Relaxed surfaces of GeCu5 (C2/m)

Miller indices refer to the conventional cell with roughly a = 4.4 Å, b = 7.7 Å, c = 8.4 Å, beta = 91.2°. A slab's termination, or an adsorbate's site, needn't be the most stable one. Unless it was free, the lattice is the bulk crystal's, which may come from another functional.

A (001) slab (20 Cu and 4 Ge atoms), relaxed in r2SCAN:
24
Lattice="4.4441 0 0 -2.2173 3.8515 0 0 0 28.9389" pbc="T T F"
Ge 1.887 3.263 7.046
Cu 1.886 0.7 7.127
Cu -0.335 1.984 7.127
Cu 0.404 0.699 9.217
Cu 2.627 1.997 9.217
Cu 0.42 3.273 9.217
Cu 1.904 0.707 11.245
Cu -0.337 2.003 11.245
Cu 1.885 3.26 11.259
Ge 0.416 0.719 13.288
Cu 2.634 1.99 13.394
Cu 0.411 3.275 13.394
Cu 1.816 0.576 15.545
Cu -0.407 1.861 15.545
Ge 1.811 3.133 15.651
Cu 0.342 0.592 17.68
Cu 2.564 1.849 17.694
Cu 0.323 3.144 17.694
Cu 1.807 0.578 19.722
Cu -0.401 1.854 19.722
Cu 1.823 3.153 19.722
Cu 2.561 1.868 21.812
Cu 0.341 3.152 21.812
Ge 0.34 0.588 21.893
